Relaxed point defects in LiNbSSe (Pnma)

Each is one defect in a periodic cell, named by the atoms that it adds and removes. Nearby atoms may have rearranged, and its site needn't be the most stable one. Unless it was free, the lattice is the bulk crystal's, which may come from another functional.

Nb in place of one Se atom (Li24Nb25S24Se23, charge -1, atomic moments summing to 1.4 μB), relaxed in r2SCAN+rVV10:
96
Lattice="0 0 11.8892 0 -10.3004 5.9446 13.1293 0 0" pbc="T T T"
Li 0.054 -0.875 1.309
Nb 3.139 -0.89 1.475
Nb 9.835 -0.867 1.467
Li 6.863 -1.166 1.565
S 8.336 -2.625 2.502
Se 11.56 -2.581 2.454
S 4.847 -4.284 3.424
S 4.877 -0.805 3.379
Se 1.586 -4.274 3.459
Se 1.54 -0.844 3.532
Li 6.47 -6.008 4.282
Li 6.488 -2.599 4.304
Nb 3.293 -5.994 4.435
Nb 9.878 -6.01 4.443
Nb 3.304 -2.558 4.428
Nb 9.871 -2.577 4.462
Li 13.093 -6.004 4.57
Li 13.073 -2.574 4.625
Se 8.151 -7.728 5.404
Se 8.153 -4.305 5.422
Se 8.13 -0.871 5.42
S 11.404 -7.725 5.455
S 11.412 -4.289 5.451
S 11.384 -0.841 5.456
S 1.638 -9.443 6.44
Se 4.96 -6.079 6.439
S 1.657 -5.944 6.353
S 1.756 -2.559 6.411
Se 5.005 -2.578 6.442
Li 0.085 -4.271 7.242
Nb 5.102 -9.446 7.321
Li 0.057 -7.711 7.254
Li 0.122 -0.852 7.287
Nb 3.142 -7.694 7.416
Nb 9.834 -7.723 7.414
Nb 3.272 -4.298 7.402
Nb 9.855 -4.28 7.413
Nb 9.828 -0.853 7.42
Nb 3.3 -0.85 7.434
Li 6.851 -7.414 7.503
Li 6.604 -4.282 7.562
Li 6.611 -0.854 7.631
S 8.219 -9.447 8.36
Se 11.527 -9.443 8.393
S 8.335 -5.964 8.448
Se 11.558 -6.007 8.397
S 8.306 -2.578 8.431
Se 11.564 -2.56 8.382
S 4.881 -7.771 9.317
Se 1.585 -4.305 9.401
S 4.841 -4.297 9.371
Se 1.615 -0.826 9.445
S 4.852 -0.834 9.45
Se 1.544 -7.735 9.472
Li 6.491 -5.982 10.245
Li 6.468 -2.576 10.224
Li 6.529 -9.438 10.251
Nb 3.312 -9.438 10.411
Nb 9.825 -9.446 10.369
Nb 3.302 -6.02 10.375
Nb 9.872 -6.009 10.406
Nb 3.293 -2.581 10.38
Nb 9.88 -2.58 10.388
Li 13.093 -2.582 10.515
Li 13.053 -9.441 10.579
Li 13.076 -6.01 10.568
Se 8.152 -0.861 11.348
Se 8.132 -7.717 11.364
S 11.384 -7.746 11.399
Se 8.153 -4.283 11.37
S 11.416 -4.298 11.395
S 11.404 -0.862 11.398
S 1.655 -2.642 12.301
S 1.761 -9.442 12.38
Se 5.017 -9.44 12.405
S 1.756 -6.023 12.359
Se 5.006 -6.005 12.383
Se 4.961 -2.495 12.385
Li 0.121 -7.732 13.232
Li 0.087 -4.312 13.191
Nb 3.277 -4.284 13.347
Nb 3.299 -7.731 13.379
Nb 9.828 -7.735 13.365
Nb 9.856 -4.309 13.356
Li 6.603 -4.297 13.506
Li 6.612 -7.73 13.574
Se 11.552 -9.444 14.331
Se 11.565 -6.027 14.328
S 8.292 -9.443 14.385
S 8.306 -6.01 14.373
Se 1.615 -7.755 15.39
S 4.854 -7.744 15.393
Nb 9.868 -9.443 16.337
Li 6.407 -9.434 16.35
Nb 3.347 -9.438 16.51
Li 13.079 -9.443 16.506

Nb in place of one Se atom (Li24Nb25S24Se23, charge -3, atomic moments summing to 1.4 μB), relaxed in r2SCAN+rVV10:
96
Lattice="0 0 11.8892 0 -10.3004 5.9446 13.1293 0 0" pbc="T T T"
Li 0.125 -0.856 1.293
Nb 3.153 -1.136 1.489
Nb 9.854 -0.853 1.47
Li 6.771 -1.012 1.595
Se 11.567 -2.578 2.447
S 8.319 -2.588 2.486
Se 1.577 -4.27 3.448
S 4.846 -4.281 3.416
S 4.87 -0.831 3.367
Se 1.539 -0.848 3.535
Li 6.459 -5.997 4.276
Li 6.453 -2.569 4.292
Nb 9.876 -6.009 4.446
Nb 3.299 -2.546 4.439
Nb 3.29 -5.962 4.456
Li 13.079 -5.981 4.546
Nb 9.872 -2.569 4.451
Li 13.097 -2.573 4.62
Se 8.146 -7.735 5.424
Se 8.151 -4.291 5.409
S 11.401 -4.28 5.446
Se 8.144 -0.853 5.413
S 11.417 -7.726 5.453
S 11.406 -0.852 5.468
S 1.59 -5.871 6.312
Se 5.014 -5.966 6.418
Se 5.016 -2.552 6.444
S 1.739 -2.536 6.413
S 1.794 -9.445 6.519
Li 0.13 -7.725 7.237
Li 0.079 -4.237 7.238
Nb 4.752 -9.444 7.278
Li 0.138 -0.849 7.302
Nb 9.853 -7.733 7.419
Nb 3.158 -7.446 7.409
Nb 3.266 -4.267 7.373
Nb 9.845 -4.286 7.408
Nb 9.832 -0.852 7.425
Nb 3.301 -0.843 7.44
Li 6.766 -7.575 7.53
Li 6.604 -4.275 7.566
Li 6.609 -0.846 7.642
S 8.312 -9.443 8.407
Se 11.579 -9.442 8.388
S 8.321 -5.995 8.434
Se 11.567 -6.006 8.389
S 8.303 -2.578 8.432
Se 11.557 -2.567 8.384
S 4.869 -7.753 9.3
Se 1.573 -4.308 9.388
S 4.837 -4.3 9.361
Se 1.547 -7.735 9.467
Se 1.604 -0.834 9.46
S 4.858 -0.846 9.463
Li 6.498 -9.441 10.145
Li 6.451 -6.015 10.226
Li 6.455 -2.588 10.219
Nb 3.333 -9.441 10.423
Nb 9.879 -9.444 10.378
Nb 3.297 -6.03 10.382
Nb 9.875 -6.014 10.397
Nb 3.283 -2.611 10.394
Nb 9.877 -2.582 10.395
Li 13.088 -2.604 10.495
Li 13.088 -9.442 10.586
Li 13.101 -6.019 10.558
Se 8.147 -7.733 11.357
S 11.408 -7.731 11.411
Se 8.149 -4.297 11.357
S 11.408 -4.303 11.394
Se 8.146 -0.854 11.366
S 11.417 -0.859 11.397
S 1.59 -2.712 12.268
S 1.761 -9.443 12.379
Se 5.036 -9.442 12.411
S 1.743 -6.05 12.358
Se 5.019 -6.033 12.382
Se 5.013 -2.604 12.366
Li 0.137 -7.736 13.246
Li 0.086 -4.344 13.194
Nb 3.275 -4.319 13.319
Nb 3.302 -7.74 13.383
Nb 9.833 -7.734 13.368
Nb 9.847 -4.297 13.353
Li 6.603 -4.307 13.51
Li 6.607 -7.74 13.588
Se 11.559 -9.443 14.34
Se 11.557 -6.018 14.328
S 8.3 -9.443 14.388
S 8.301 -6.009 14.372
Se 1.61 -7.745 15.403
S 4.86 -7.738 15.407
Nb 9.87 -9.442 16.345
Nb 3.363 -9.446 16.482
Li 6.348 -9.437 16.452
Li 0.031 -9.441 16.573

Nb in place of one Se atom (Li24Nb25S24Se23, charge -2, atomic moments summing to 0.7 μB), relaxed in r2SCAN+rVV10:
96
Lattice="0 0 11.8892 0 -10.3004 5.9446 13.1293 0 0" pbc="T T T"
Li 0.081 -0.873 1.307
Li 6.832 -1.157 1.537
Nb 3.171 -0.947 1.463
Nb 9.829 -0.863 1.462
Se 11.557 -2.576 2.449
S 8.328 -2.618 2.495
S 4.85 -4.28 3.419
S 4.876 -0.818 3.392
Se 1.573 -4.266 3.457
Se 1.552 -0.84 3.528
Li 6.461 -6.001 4.277
Li 6.471 -2.592 4.299
Nb 3.289 -5.967 4.442
Nb 9.88 -6.006 4.439
Nb 3.304 -2.55 4.427
Nb 9.868 -2.574 4.458
Li 13.097 -5.996 4.561
Li 13.085 -2.567 4.62
Se 8.147 -7.727 5.401
Se 8.151 -4.301 5.414
S 11.41 -4.282 5.446
Se 8.128 -0.869 5.42
S 11.404 -7.725 5.454
S 11.384 -0.84 5.455
S 1.63 -5.925 6.344
Se 4.977 -6.031 6.423
S 1.751 -2.551 6.412
Se 5.01 -2.57 6.447
S 1.673 -9.444 6.47
Li 0.087 -4.26 7.234
Li 0.088 -7.713 7.251
Li 0.133 -0.853 7.295
Nb 5.052 -9.449 7.375
Nb 9.829 -7.726 7.41
Nb 3.175 -7.633 7.388
Nb 3.27 -4.293 7.39
Nb 9.849 -4.284 7.405
Nb 9.827 -0.854 7.42
Nb 3.302 -0.847 7.443
Li 6.816 -7.424 7.474
Li 6.598 -4.276 7.559
Li 6.604 -0.855 7.645
S 8.211 -9.446 8.359
Se 11.527 -9.444 8.389
S 8.325 -5.971 8.442
Se 11.556 -6.01 8.391
S 8.304 -2.581 8.429
Se 11.563 -2.564 8.379
S 4.872 -7.77 9.323
Se 1.576 -4.31 9.399
S 4.84 -4.3 9.366
Se 1.562 -7.742 9.462
Se 1.617 -0.823 9.458
S 4.854 -0.839 9.464
Li 6.518 -9.439 10.249
Li 6.473 -5.991 10.237
Li 6.458 -2.583 10.221
Nb 3.325 -9.443 10.443
Nb 9.825 -9.446 10.365
Nb 3.303 -6.025 10.376
Nb 9.87 -6.01 10.401
Nb 3.289 -2.598 10.387
Nb 9.88 -2.586 10.387
Li 13.098 -2.589 10.51
Li 13.073 -9.44 10.575
Li 13.091 -6.021 10.561
Se 8.147 -0.862 11.343
Se 8.132 -7.719 11.363
S 11.386 -7.747 11.396
Se 8.149 -4.289 11.362
S 11.415 -4.302 11.392
S 11.404 -0.862 11.396
S 1.631 -2.659 12.297
S 1.756 -9.443 12.389
Se 5.031 -9.44 12.426
S 1.752 -6.032 12.361
Se 5.012 -6.013 12.385
Se 4.982 -2.537 12.373
Li 0.134 -7.73 13.24
Li 0.091 -4.319 13.186
Nb 3.277 -4.29 13.337
Nb 3.3 -7.734 13.385
Nb 9.829 -7.735 13.363
Nb 9.854 -4.305 13.35
Li 6.598 -4.3 13.503
Li 6.603 -7.729 13.589
Se 11.554 -9.444 14.33
Se 11.564 -6.025 14.323
S 8.293 -9.443 14.382
S 8.305 -6.008 14.369
Se 1.621 -7.756 15.403
S 4.853 -7.738 15.408
Nb 9.865 -9.442 16.335
Li 6.385 -9.436 16.398
Nb 3.365 -9.442 16.536
Li 13.106 -9.443 16.528

Nb in place of one S atom (Li24Nb25S23Se24, charge +1), loosely relaxed in r2SCAN+rVV10:
96
Lattice="0 0 11.8892 0 -10.3004 5.9446 13.1293 0 0" pbc="T T T"
Li 12.929 -1.253 1.248
Nb 3.423 -0.918 1.532
Nb 9.848 -0.866 1.483
Li 6.67 -0.869 1.655
S 8.294 -2.576 2.502
Se 11.515 -2.639 2.499
Se 1.556 -0.818 3.428
Se 1.581 -4.282 3.499
S 4.826 -4.28 3.462
S 4.891 -0.85 3.532
Li 6.487 -6.021 4.278
Li 6.512 -2.586 4.331
Nb 3.3 -6.004 4.472
Nb 9.851 -6.007 4.457
Nb 3.301 -2.559 4.465
Nb 9.849 -2.58 4.478
Li 13.056 -5.98 4.563
Li 13.041 -2.598 4.649
Se 8.15 -7.726 5.434
S 11.396 -7.725 5.445
Se 8.132 -4.291 5.43
Se 8.154 -0.841 5.425
S 11.39 -4.301 5.481
S 11.407 -0.869 5.466
S 1.768 -6.045 6.447
Se 5.061 -5.939 6.422
S 1.724 -2.569 6.431
Se 5.07 -9.438 6.508
Se 4.968 -2.548 6.484
Nb 1.533 -9.444 7.166
Li 12.939 -7.326 7.191
Li 0.09 -4.257 7.287
Li 0.074 -0.863 7.303
Nb 9.85 -7.722 7.428
Nb 3.276 -4.286 7.442
Nb 9.811 -4.28 7.431
Nb 9.828 -0.858 7.425
Nb 3.421 -7.66 7.479
Nb 3.241 -0.846 7.47
Li 6.672 -7.715 7.598
Li 6.643 -4.273 7.602
Li 6.621 -0.842 7.607
Se 11.641 -9.445 8.324
S 8.337 -9.444 8.436
S 8.295 -6.011 8.447
Se 11.515 -5.949 8.442
S 8.282 -2.563 8.44
Se 11.535 -2.572 8.398
Se 1.551 -7.754 9.371
Se 1.584 -4.298 9.442
S 4.827 -4.299 9.404
S 4.79 -0.826 9.449
S 4.89 -7.729 9.475
Se 1.559 -0.85 9.513
Li 6.488 -2.563 10.225
Li 6.53 -9.442 10.278
Li 6.511 -5.997 10.277
Nb 3.298 -9.438 10.421
Nb 9.899 -9.445 10.382
Nb 3.302 -6.022 10.407
Nb 9.851 -6.009 10.422
Nb 3.301 -2.575 10.416
Nb 9.852 -2.582 10.401
Li 13.06 -2.604 10.509
Li 13.032 -9.44 10.592
Li 13.044 -5.984 10.593
Se 8.156 -7.747 11.37
S 11.408 -7.718 11.411
Se 8.133 -4.297 11.374
S 11.392 -4.286 11.427
Se 8.15 -0.862 11.378
S 11.394 -0.862 11.391
S 1.712 -9.441 12.38
Se 4.952 -9.44 12.446
S 1.725 -6.016 12.376
Se 4.964 -6.031 12.431
Se 5.061 -2.642 12.369
S 1.768 -2.537 12.389
Li 0.074 -7.719 13.248
Li 0.089 -4.327 13.231
Nb 3.24 -7.736 13.417
Nb 9.828 -7.73 13.371
Nb 3.273 -4.293 13.39
Nb 9.811 -4.31 13.375
Li 6.643 -4.313 13.548
Li 6.623 -7.741 13.551
Se 11.535 -9.444 14.324
Se 11.535 -6.016 14.345
S 8.288 -9.444 14.382
S 8.281 -6.025 14.385
S 4.791 -7.755 15.395
Se 1.556 -7.735 15.46
Li 6.483 -9.442 16.219
Nb 9.852 -9.444 16.342
Li 12.967 -9.441 16.367
Nb 3.234 -9.442 16.53

Nb in place of one S atom (Li24Nb25S23Se24, charge -1, atomic moments summing to 1.4 μB), relaxed in r2SCAN+rVV10:
96
Lattice="0 0 11.8892 0 -10.3004 5.9446 13.1293 0 0" pbc="T T T"
Li 12.986 -1.271 1.163
Nb 3.362 -0.943 1.52
Nb 9.849 -0.866 1.47
Li 6.619 -0.858 1.643
S 8.295 -2.571 2.496
Se 11.525 -2.624 2.479
Se 1.59 -4.288 3.492
S 4.847 -4.284 3.461
Se 1.539 -0.853 3.491
S 4.868 -0.849 3.512
Li 6.464 -6.018 4.276
Li 6.484 -2.569 4.319
Nb 9.838 -6 4.446
Nb 3.308 -6 4.476
Nb 3.311 -2.568 4.469
Nb 9.858 -2.575 4.468
Li 13.082 -5.976 4.559
Li 13.066 -2.596 4.645
Se 8.139 -7.727 5.429
S 11.372 -7.701 5.429
Se 8.132 -4.28 5.421
Se 8.164 -0.836 5.418
S 11.392 -4.3 5.471
S 11.418 -0.866 5.468
S 1.767 -5.993 6.433
Se 5.073 -5.94 6.423
S 1.729 -2.568 6.436
Se 5.004 -9.44 6.52
Se 4.988 -2.541 6.483
Li 12.994 -7.312 7.102
Li 0.116 -4.261 7.278
Li 0.098 -0.862 7.323
Nb 1.426 -9.445 7.371
Nb 9.849 -7.723 7.416
Nb 3.291 -4.273 7.44
Nb 9.813 -4.285 7.423
Nb 9.835 -0.85 7.424
Nb 3.36 -7.639 7.463
Nb 3.25 -0.843 7.469
Li 6.62 -7.727 7.587
Li 6.627 -4.274 7.596
Li 6.605 -0.835 7.617
Se 11.656 -9.445 8.297
S 8.34 -9.445 8.428
S 8.295 -6.016 8.442
Se 11.527 -5.965 8.423
S 8.281 -2.563 8.427
Se 11.534 -2.577 8.395
Se 1.536 -7.722 9.431
Se 1.594 -4.293 9.439
S 4.848 -4.294 9.402
S 4.805 -0.818 9.446
S 4.866 -7.73 9.454
Se 1.562 -0.844 9.516
Li 6.463 -2.566 10.221
Li 6.487 -9.441 10.269
Li 6.484 -6.015 10.263
Nb 3.281 -9.437 10.443
Nb 9.912 -9.446 10.368
Nb 3.314 -6.012 10.414
Nb 9.86 -6.013 10.413
Nb 3.309 -2.574 10.42
Nb 9.837 -2.59 10.391
Li 13.085 -2.607 10.503
Li 13.053 -9.439 10.582
Li 13.064 -5.987 10.588
Se 8.166 -7.753 11.361
S 11.418 -7.722 11.413
Se 8.13 -4.309 11.365
S 11.393 -4.286 11.416
Se 8.139 -0.861 11.373
S 11.371 -0.886 11.371
S 1.708 -9.441 12.402
Se 4.965 -9.441 12.44
S 1.731 -6.017 12.378
Se 4.986 -6.041 12.43
S 1.765 -2.587 12.377
Se 5.077 -2.641 12.369
Li 0.115 -4.322 13.22
Li 0.099 -7.721 13.268
Nb 3.25 -7.738 13.416
Nb 9.835 -7.737 13.369
Nb 3.288 -4.308 13.384
Nb 9.812 -4.304 13.366
Li 6.627 -4.31 13.541
Li 6.607 -7.747 13.561
Se 11.535 -6.009 14.339
S 8.291 -9.443 14.381
Se 11.554 -9.443 14.354
S 8.279 -6.024 14.372
S 4.804 -7.762 15.394
Se 1.561 -7.737 15.462
Li 6.43 -9.442 16.256
Nb 9.854 -9.444 16.341
Nb 3.232 -9.441 16.516
Li 13.075 -9.441 16.587

Nb in place of one S atom (Li24Nb25S23Se24, charge -3), loosely relaxed in r2SCAN+rVV10:
96
Lattice="0 0 11.8892 0 -10.3004 5.9446 13.1293 0 0" pbc="T T T"
Li 13.04 -1.218 1.118
Nb 3.31 -1.031 1.519
Nb 9.866 -0.855 1.451
Li 6.583 -0.839 1.631
S 8.299 -2.561 2.481
Se 11.541 -2.611 2.456
Se 1.59 -4.283 3.49
S 4.859 -4.28 3.465
Se 1.535 -0.874 3.534
S 4.851 -0.846 3.512
Li 6.451 -6.015 4.271
Li 6.467 -2.554 4.313
Nb 9.837 -6.005 4.445
Nb 3.306 -5.977 4.491
Nb 3.316 -2.567 4.484
Nb 9.866 -2.559 4.451
Li 13.085 -5.966 4.558
Li 13.08 -2.588 4.641
Se 8.131 -7.731 5.423
S 11.387 -7.706 5.416
Se 8.139 -4.271 5.405
Se 8.163 -0.829 5.408
S 11.394 -4.291 5.456
S 11.431 -0.86 5.465
S 1.738 -5.933 6.418
Se 5.101 -5.926 6.416
S 1.724 -2.565 6.445
Se 5.004 -2.531 6.494
Se 4.924 -9.442 6.567
Li 13.045 -7.367 7.045
Li 0.118 -4.256 7.271
Li 0.099 -0.858 7.326
Nb 9.866 -7.73 7.39
Nb 3.297 -4.265 7.426
Nb 9.816 -4.291 7.409
Nb 9.831 -0.849 7.419
Nb 1.516 -9.441 7.471
Nb 3.306 -7.549 7.456
Nb 3.246 -0.842 7.479
Li 6.58 -7.743 7.574
Li 6.627 -4.271 7.59
Li 6.595 -0.828 7.635
Se 11.733 -9.442 8.221
S 8.352 -9.443 8.412
S 8.297 -6.025 8.43
Se 11.546 -5.977 8.401
S 8.281 -2.566 8.418
Se 11.533 -2.581 8.385
Se 1.6 -4.299 9.437
S 4.86 -4.297 9.401
Se 1.538 -7.706 9.477
S 4.849 -7.738 9.453
Se 1.548 -0.858 9.524
S 4.792 -0.811 9.47
Li 6.448 -2.57 10.215
Li 6.453 -9.44 10.267
Li 6.467 -6.032 10.252
Nb 9.919 -9.445 10.351
Nb 3.322 -6.016 10.43
Nb 9.87 -6.025 10.397
Nb 3.308 -2.594 10.434
Nb 9.833 -2.589 10.384
Nb 3.258 -9.44 10.494
Li 13.053 -9.438 10.535
Li 13.089 -2.621 10.503
Li 13.075 -5.995 10.583
Se 8.134 -4.321 11.349
Se 8.166 -7.76 11.351
S 11.43 -7.729 11.408
S 11.394 -4.292 11.4
Se 8.132 -0.856 11.366
S 11.385 -0.885 11.357
S 1.689 -9.443 12.434
Se 5.001 -6.051 12.444
S 1.73 -6.021 12.388
Se 5.107 -2.654 12.364
S 1.736 -2.647 12.366
Se 4.972 -9.441 12.456
Li 0.116 -4.327 13.216
Li 0.1 -7.722 13.272
Nb 9.816 -4.295 13.349
Nb 3.248 -7.738 13.428
Nb 9.833 -7.738 13.361
Nb 3.295 -4.314 13.377
Li 6.628 -4.311 13.541
Li 6.597 -7.752 13.579
Se 11.552 -9.442 14.349
Se 11.536 -6.001 14.33
S 8.287 -9.441 14.379
S 8.281 -6.019 14.366
S 4.789 -7.771 15.421
Se 1.548 -7.727 15.472
Li 6.381 -9.443 16.31
Nb 9.858 -9.444 16.339
Nb 3.173 -9.447 16.554
Li 0.01 -9.444 16.702

Nb in place of one S atom (Li24Nb25S23Se24, charge -2, atomic moments summing to 0.6 μB), relaxed in r2SCAN+rVV10:
96
Lattice="0 0 11.8892 0 -10.3004 5.9446 13.1293 0 0" pbc="T T T"
Li 13.04 -1.257 1.146
Nb 3.317 -1.018 1.502
Nb 9.856 -0.863 1.469
Li 6.588 -0.849 1.635
S 8.298 -2.566 2.49
Se 11.535 -2.618 2.47
Se 1.589 -4.284 3.481
S 4.858 -4.278 3.458
Se 1.543 -0.863 3.508
S 4.849 -0.847 3.503
Li 6.454 -6.014 4.27
Li 6.468 -2.556 4.312
Nb 9.839 -5.997 4.447
Nb 3.308 -5.976 4.482
Nb 3.31 -2.565 4.472
Nb 9.862 -2.574 4.462
Li 13.087 -5.961 4.557
Li 13.083 -2.591 4.639
Se 8.141 -7.729 5.428
S 11.379 -7.698 5.429
Se 8.136 -4.275 5.416
Se 8.166 -0.832 5.413
S 11.393 -4.294 5.466
S 11.421 -0.865 5.467
S 1.742 -5.933 6.411
Se 5.096 -5.924 6.414
S 1.727 -2.56 6.44
Se 4.997 -2.53 6.484
Se 4.944 -9.441 6.555
Li 13.049 -7.327 7.077
Li 0.119 -4.252 7.272
Li 0.105 -0.864 7.331
Nb 1.492 -9.444 7.414
Nb 9.856 -7.726 7.412
Nb 3.309 -7.564 7.434
Nb 3.295 -4.265 7.427
Nb 9.816 -4.287 7.418
Nb 9.835 -0.849 7.423
Nb 3.25 -0.839 7.477
Li 6.587 -7.734 7.578
Li 6.626 -4.268 7.593
Li 6.596 -0.831 7.631
Se 11.675 -9.443 8.289
S 8.343 -9.444 8.424
S 8.297 -6.021 8.437
Se 11.537 -5.972 8.412
S 8.283 -2.563 8.425
Se 11.534 -2.579 8.393
Se 1.542 -7.716 9.449
S 4.845 -7.735 9.441
Se 1.597 -4.298 9.43
S 4.858 -4.298 9.398
Se 1.555 -0.857 9.524
S 4.8 -0.814 9.461
Li 6.454 -2.57 10.217
Li 6.458 -9.44 10.263
Li 6.466 -6.03 10.252
Nb 9.918 -9.443 10.362
Nb 3.316 -6.014 10.415
Nb 9.866 -6.017 10.407
Nb 3.309 -2.594 10.427
Nb 9.839 -2.591 10.391
Nb 3.264 -9.44 10.477
Li 13.09 -2.623 10.503
Li 13.065 -9.439 10.576
Li 13.079 -5.994 10.581
Se 8.167 -7.756 11.357
S 11.423 -7.724 11.413
Se 8.133 -4.316 11.359
S 11.394 -4.291 11.41
Se 8.141 -0.857 11.372
S 11.38 -0.887 11.372
S 1.695 -9.442 12.424
Se 4.971 -9.441 12.447
Se 4.995 -6.053 12.431
S 1.732 -6.026 12.38
Se 5.102 -2.655 12.362
S 1.741 -2.643 12.359
Li 0.118 -4.332 13.214
Li 0.106 -7.718 13.276
Nb 3.251 -7.742 13.425
Nb 9.836 -7.738 13.366
Nb 3.293 -4.318 13.372
Nb 9.816 -4.301 13.36
Li 6.625 -4.314 13.539
Li 6.596 -7.751 13.576
Se 11.535 -6.007 14.337
S 8.293 -9.443 14.383
Se 11.557 -9.443 14.354
S 8.28 -6.023 14.369
S 4.797 -7.766 15.411
Se 1.555 -7.728 15.473
Li 6.393 -9.442 16.301
Nb 9.861 -9.444 16.339
Nb 3.202 -9.446 16.538
Li 13.103 -9.441 16.629

Se in place of one Li atom (Li23Nb24S24Se25, charge +1), loosely relaxed in r2SCAN+rVV10:
96
Lattice="0 0 11.8892 0 -10.3004 5.9446 13.1293 0 0" pbc="T T T"
Li 0.13 -0.842 1.349
Nb 9.816 -0.85 1.441
Nb 3.318 -0.87 1.462
Li 6.617 -0.849 1.631
Se 11.539 -2.563 2.445
S 8.265 -2.557 2.462
S 4.849 -4.306 3.441
S 4.887 -0.88 3.425
Se 1.598 -4.294 3.473
Se 1.67 -0.869 3.453
Li 6.468 -6.007 4.295
Li 6.477 -2.578 4.282
Nb 9.81 -2.654 4.408
Nb 3.334 -2.584 4.441
Nb 3.306 -6.014 4.457
Nb 9.84 -6.004 4.452
Li 13.091 -6.023 4.598
Li 0.01 -2.591 4.565
Se 8.123 -7.719 5.415
S 11.384 -7.715 5.439
Se 8.108 -4.31 5.433
Se 8.14 -0.848 5.413
S 11.38 -4.314 5.457
S 11.193 -1.077 5.566
S 1.756 -9.45 6.411
S 1.735 -6.017 6.421
S 1.752 -2.555 6.409
Se 5.018 -2.594 6.449
Se 5.013 -9.432 6.453
Se 4.986 -6.011 6.457
Li 0.119 -7.729 7.291
Li 0.102 -4.282 7.266
Li 0.155 -0.805 7.32
Nb 3.281 -7.734 7.432
Nb 9.811 -7.71 7.381
Nb 3.276 -4.292 7.42
Nb 9.815 -4.29 7.424
Nb 3.339 -0.873 7.44
Nb 9.768 -0.843 7.496
Li 6.617 -7.721 7.583
Li 6.593 -4.305 7.596
Li 6.608 -0.869 7.594
Se 11.488 -9.421 8.278
S 8.267 -6.001 8.408
Se 11.53 -5.997 8.392
S 8.264 -2.592 8.447
Se 11.524 -2.569 8.413
S 8.349 -9.431 8.461
S 4.867 -7.717 9.376
Se 1.584 -4.301 9.426
S 4.835 -4.3 9.383
Se 1.612 -0.857 9.424
S 4.862 -0.867 9.41
Se 1.603 -7.775 9.458
Li 6.478 -9.439 10.228
Li 6.478 -5.998 10.214
Li 6.462 -2.572 10.235
Nb 3.373 -9.455 10.384
Nb 3.31 -6.024 10.395
Nb 9.802 -5.91 10.382
Nb 3.309 -2.585 10.397
Nb 9.835 -2.557 10.399
Nb 9.951 -9.437 10.457
Li 13.104 -6.009 10.536
Li 13.091 -2.562 10.559
Se 12.619 -9.695 11.044
Se 8.157 -7.716 11.356
Se 8.101 -4.249 11.382
S 11.374 -4.247 11.407
Se 8.12 -0.839 11.362
S 11.389 -0.846 11.386
S 11.264 -7.469 11.458
S 1.928 -9.436 12.391
Se 5.064 -9.444 12.405
S 1.758 -6.025 12.366
Se 5.024 -5.997 12.38
S 1.746 -2.577 12.363
Se 5.011 -2.586 12.384
Li 0.113 -7.806 13.135
Li 0.11 -4.304 13.21
Nb 3.345 -7.708 13.385
Nb 9.792 -7.695 13.406
Nb 3.293 -4.293 13.363
Nb 9.811 -4.267 13.368
Li 6.61 -7.706 13.536
Li 6.595 -4.294 13.542
Se 11.52 -9.431 14.333
Se 11.533 -5.993 14.349
S 8.243 -9.416 14.392
S 8.267 -5.981 14.385
Se 1.598 -7.731 15.348
S 4.869 -7.716 15.355
Li 6.47 -9.434 16.184
Nb 3.323 -9.435 16.337
Nb 9.838 -9.431 16.335
Li 13.083 -9.439 16.486

Se in place of one Li atom (Li23Nb24S24Se25, charge -1), loosely relaxed in r2SCAN+rVV10:
96
Lattice="0 0 11.8892 0 -10.3004 5.9446 13.1293 0 0" pbc="T T T"
Nb 3.307 -0.874 1.449
Li 0.068 -0.822 1.385
Nb 9.808 -0.846 1.488
Li 6.643 -0.873 1.598
S 8.25 -2.576 2.46
Se 11.512 -2.572 2.468
S 4.837 -4.304 3.411
S 4.933 -0.919 3.368
Se 1.584 -4.271 3.463
Se 1.689 -0.808 3.464
Li 6.496 -6.003 4.29
Li 6.513 -2.615 4.251
Nb 3.302 -6.008 4.432
Nb 3.341 -2.571 4.421
Nb 9.758 -2.617 4.44
Nb 9.83 -6.014 4.469
Li 13.042 -6.007 4.6
Li 13.036 -2.406 4.604
Se 8.115 -7.724 5.435
Se 8.092 -4.325 5.433
Se 8.045 -0.887 5.427
S 11.19 -0.944 5.445
S 11.382 -7.737 5.47
S 11.366 -4.281 5.457
S 1.761 -9.442 6.396
Se 5.01 -9.444 6.425
S 1.729 -6.014 6.397
Se 4.995 -5.991 6.417
Se 5.043 -2.626 6.419
S 1.769 -2.539 6.394
Li 0.071 -7.763 7.329
Li 0.055 -4.291 7.255
Li 13.107 -0.962 7.327
Nb 3.312 -7.706 7.389
Nb 9.807 -7.741 7.433
Nb 3.275 -4.291 7.391
Nb 9.797 -4.301 7.42
Nb 3.4 -0.918 7.43
Nb 9.747 -0.873 7.439
Li 6.64 -7.714 7.542
Li 6.63 -4.305 7.588
Li 6.635 -0.89 7.614
S 8.249 -9.444 8.416
S 8.246 -6.009 8.401
Se 11.512 -6.016 8.415
Se 11.503 -2.582 8.4
Se 11.509 -9.443 8.468
S 8.253 -2.599 8.453
S 4.935 -7.665 9.313
Se 1.697 -7.771 9.399
Se 1.582 -4.316 9.407
S 4.838 -4.277 9.355
S 4.884 -0.874 9.416
Se 1.61 -0.847 9.364
Li 6.538 -9.444 10.183
Li 6.511 -5.971 10.193
Li 6.494 -2.581 10.231
Nb 3.508 -9.443 10.281
Nb 9.76 -9.446 10.406
Nb 3.341 -6.009 10.364
Nb 9.753 -5.971 10.381
Nb 3.297 -2.575 10.373
Nb 9.832 -2.575 10.41
Li 13.044 -2.579 10.541
Li 13.037 -6.198 10.56
Se 8.041 -7.704 11.371
S 11.172 -7.645 11.394
Se 8.089 -4.26 11.375
S 11.365 -4.307 11.4
Se 8.115 -0.868 11.38
S 11.384 -0.853 11.415
Se 0.157 -9.378 11.724
S 2.194 -9.441 12.3
S 1.773 -6.045 12.341
S 1.727 -2.57 12.342
Se 5.127 -9.443 12.391
Se 5.045 -5.956 12.36
Se 4.99 -2.587 12.361
Li 0.057 -4.29 13.198
Li 13.125 -7.585 13.327
Nb 3.277 -4.291 13.334
Nb 3.406 -7.665 13.376
Nb 9.739 -7.715 13.386
Nb 9.793 -4.285 13.362
Li 6.628 -4.277 13.532
Li 6.633 -7.697 13.56
Se 11.494 -6.002 14.345
S 8.228 -9.446 14.406
Se 11.443 -9.44 14.377
S 8.25 -5.984 14.399
Se 1.617 -7.736 15.315
S 4.887 -7.712 15.364
Li 6.513 -9.445 16.196
Nb 3.327 -9.443 16.316
Nb 9.81 -9.448 16.367
Li 13.035 -9.443 16.47
